Relaxed crystal structures

NbPdTe5 (Pnma), relaxed in r2SCAN+rVV10:
{"group": "Pnma", "cell": {"a": 15.628, "b": 3.751, "c": 13.169}, "sites": [["Pd", "4c", 0.0896, 0.25, 0.2432], ["Nb", "4c", 0.1602, 0.25, 0.7482], ["Te", "4c", 0.2358, 0.25, 0.3545], ["Te", "4c", 0.3245, 0.25, 0.6371], ["Te", "4c", 0.3434, 0.25, 0.0857], ["Te", "4c", 0.4409, 0.25, 0.3632], ["Te", "4c", 0.4939, 0.25, 0.8502]]}

NbPdSi (Pnma), relaxed in r2SCAN+rVV10:
{"group": "Pnma", "cell": {"a": 6.442, "b": 3.748, "c": 7.43}, "sites": [["Nb", "4c", 0.0276, 0.25, 0.6641], ["Pd", "4c", 0.1478, 0.25, 0.0624], ["Si", "4c", 0.769, 0.25, 0.1302]]}

NbNi2Pd (I4/mmm), relaxed in r2SCAN+rVV10:
{"group": "I4/mmm", "cell": {"a": 3.762, "c": 7.382}, "sites": [["Nb", "2a", 0, 0, 0], ["Pd", "2b", 0, 0, 0.5], ["Ni", "4d", 0, 0.5, 0.25]]}

Nb2Pd2Be15 (R-3m), relaxed in r2SCAN+rVV10:
{"group": "R-3m", "cell": {"a": 7.6, "c": 11.121}, "sites": [["Nb", "6c", 0, 0, 0.3549], ["Pd", "6c", 0, 0, 0.1136], ["Be", "9d", 0.5, 0, 0.5], ["Be", "18f", 0.2956, 0, 0], ["Be", "18h", 0.4946, 0.5054, 0.1564]]}

NbPdAs8 (P-31c), relaxed in r2SCAN+rVV10:
{"group": "P-31c", "cell": {"a": 6.785, "c": 9.59}, "sites": [["Nb", "2c", "1/3", "2/3", 0.25], ["Pd", "2b", 0, 0, 0], ["As", "4f", "1/3", "2/3", 0.5321], ["As", "12i", 0.2822, 0.3204, 0.6536]]}

NbPdBe7 (R-3m), relaxed in r2SCAN+rVV10:
{"group": "R-3m", "cell": {"a": 4.401, "c": 30.879}, "sites": [["Nb", "6c", 0, 0, 0.0516], ["Pd", "6c", 0, 0, 0.1478], ["Be", "3b", 0, 0, 0.5], ["Be", "6c", 0, 0, 0.2775], ["Be", "6c", 0, 0, 0.3888], ["Be", "9e", 0.5, 0, 0], ["Be", "18h", 0.5015, 0.4985, 0.1113]]}

NbPdTe4 (P4/mcc), relaxed in r2SCAN+rVV10:
{"group": "P4/mcc", "cell": {"a": 6.632, "c": 6.901}, "sites": [["Nb", "2a", 0, 0, 0.25], ["Pd", "2d", 0.5, 0.5, 0], ["Te", "8m", 0.1415, 0.3186, 0]]}

NbPdTe5 (Cmcm), relaxed in r2SCAN+rVV10:
{"group": "Cmcm", "cell": {"a": 3.721, "b": 13.543, "c": 15.555}, "sites": [["Pd", "4a", 0, 0, 0], ["Nb", "4c", 0, 0.4888, 0.25], ["Te", "8f", 0, 0.1002, 0.1497], ["Te", "4c", 0, 0.8307, 0.25], ["Te", "8f", 0, 0.3904, 0.0817]]}

NbPdTe5 (Pmma), relaxed in r2SCAN+rVV10:
{"group": "Pmma", "cell": {"a": 15.522, "b": 3.737, "c": 7.078}, "sites": [["Pd", "2a", 0, 0, 0], ["Nb", "2f", 0.25, 0.5, 0.9925], ["Te", "4i", 0.148, 0, 0.2], ["Te", "2e", 0.25, 0, 0.6895], ["Te", "4j", 0.0831, 0.5, 0.7947]]}
